Relaxed surfaces of SiTiS (I4/mmm)

Miller indices refer to the conventional cell with roughly a = 3.4 Å, c = 15.4 Å. A slab's termination, or an adsorbate's site, needn't be the most stable one. Unless it was free, the lattice is the bulk crystal's, which may come from another functional.

A (001) slab (4 S, 4 Si and 4 Ti atoms, net moment 1.1 μB), relaxed in r2SCAN:
12
Lattice="3.4027 0 0 0 3.4027 0 0 0 28.3914" pbc="T T F"
S 0 0 7.234
Ti 1.701 1.701 8.131
Si 1.701 0 10.294
Si 0 1.701 10.294
Ti 1.701 1.701 12.461
S 0 0 13.256
S 1.701 1.701 15.136
Ti 0 0 15.93
Si 1.701 0 18.097
Si 0 1.701 18.097
Ti 0 0 20.261
S 1.701 1.701 21.158

A (001) slab with H added as an adsorbate (1 H, 16 S, 16 Si and 16 Ti atoms, net moment 4.8 μB), relaxed in r2SCAN with the first 24 atoms held:
49
Lattice="6.8054 0 0 0 6.8054 0 0 0 28.3914" pbc="T T F"
S 0 0 5.984
S 3.403 0 5.984
S 0 3.403 5.984
S 3.403 3.403 5.984
Ti 1.701 1.701 6.881
Ti 5.104 1.701 6.881
Ti 1.701 5.104 6.881
Ti 5.104 5.104 6.881
Si 1.701 0 9.044
Si 5.104 0 9.044
Si 0 1.701 9.044
Si 3.403 1.701 9.044
Si 1.701 3.403 9.044
Si 5.104 3.403 9.044
Si 0 5.104 9.044
Si 3.403 5.104 9.044
Ti 1.701 1.701 11.211
Ti 5.104 1.701 11.211
Ti 1.701 5.104 11.211
Ti 5.104 5.104 11.211
S 0 0 12.006
S 3.403 0 12.006
S 0 3.403 12.006
S 3.403 3.403 12.006
S 1.701 1.701 13.879
S 5.104 1.701 13.878
S 1.701 5.104 13.878
S 5.104 5.104 13.881
Ti 0.002 0.002 14.683
Ti 3.4 0.002 14.683
Ti 0.002 3.4 14.683
Ti 3.4 3.4 14.683
Si 5.104 0.001 16.828
Si 3.404 1.701 16.842
Si 6.804 1.701 16.842
Si 1.701 3.404 16.842
Si 5.104 3.401 16.827
Si 0.001 5.104 16.828
Si 3.401 5.104 16.827
Si 1.701 6.804 16.842
Ti 3.462 3.462 18.978
Ti 6.744 3.462 18.979
Ti 3.462 6.744 18.979
Ti 6.745 6.745 18.979
S 1.701 1.701 19.875
S 5.102 1.701 19.925
S 1.701 5.102 19.925
S 5.103 5.103 19.928
H 1.71 1.71 21.224

A (001) slab with H added as an adsorbate (1 H, 16 S, 16 Si and 16 Ti atoms), relaxed in r2SCAN with the first 24 atoms held:
49
Lattice="6.8054 0 0 0 6.8054 0 0 0 28.3914" pbc="T T F"
S 0 0 5.984
S 3.403 0 5.984
S 0 3.403 5.984
S 3.403 3.403 5.984
Ti 1.701 1.701 6.881
Ti 5.104 1.701 6.881
Ti 1.701 5.104 6.881
Ti 5.104 5.104 6.881
Si 1.701 0 9.044
Si 5.104 0 9.044
Si 0 1.701 9.044
Si 3.403 1.701 9.044
Si 1.701 3.403 9.044
Si 5.104 3.403 9.044
Si 0 5.104 9.044
Si 3.403 5.104 9.044
Ti 1.701 1.701 11.211
Ti 5.104 1.701 11.211
Ti 1.701 5.104 11.211
Ti 5.104 5.104 11.211
S 0 0 12.006
S 3.403 0 12.006
S 0 3.403 12.006
S 3.403 3.403 12.006
S 1.701 1.701 13.874
S 5.105 1.701 13.874
S 1.701 5.105 13.874
S 5.105 5.105 13.874
Ti 0 0 14.681
Ti 3.403 0 14.673
Ti 0 3.403 14.673
Ti 3.403 3.403 14.665
Si 1.709 0 16.828
Si 5.097 0 16.828
Si 0 1.709 16.828
Si 3.403 1.699 16.824
Si 1.699 3.403 16.824
Si 5.106 3.403 16.824
Si 0 5.097 16.828
Si 3.403 5.106 16.824
Ti 0 0 19.041
Ti 3.403 0 18.983
Ti 0 3.403 18.983
Ti 3.403 3.403 18.964
S 1.732 1.732 19.874
S 5.074 1.732 19.874
S 1.732 5.074 19.874
S 5.074 5.074 19.874
H 0 0 20.725
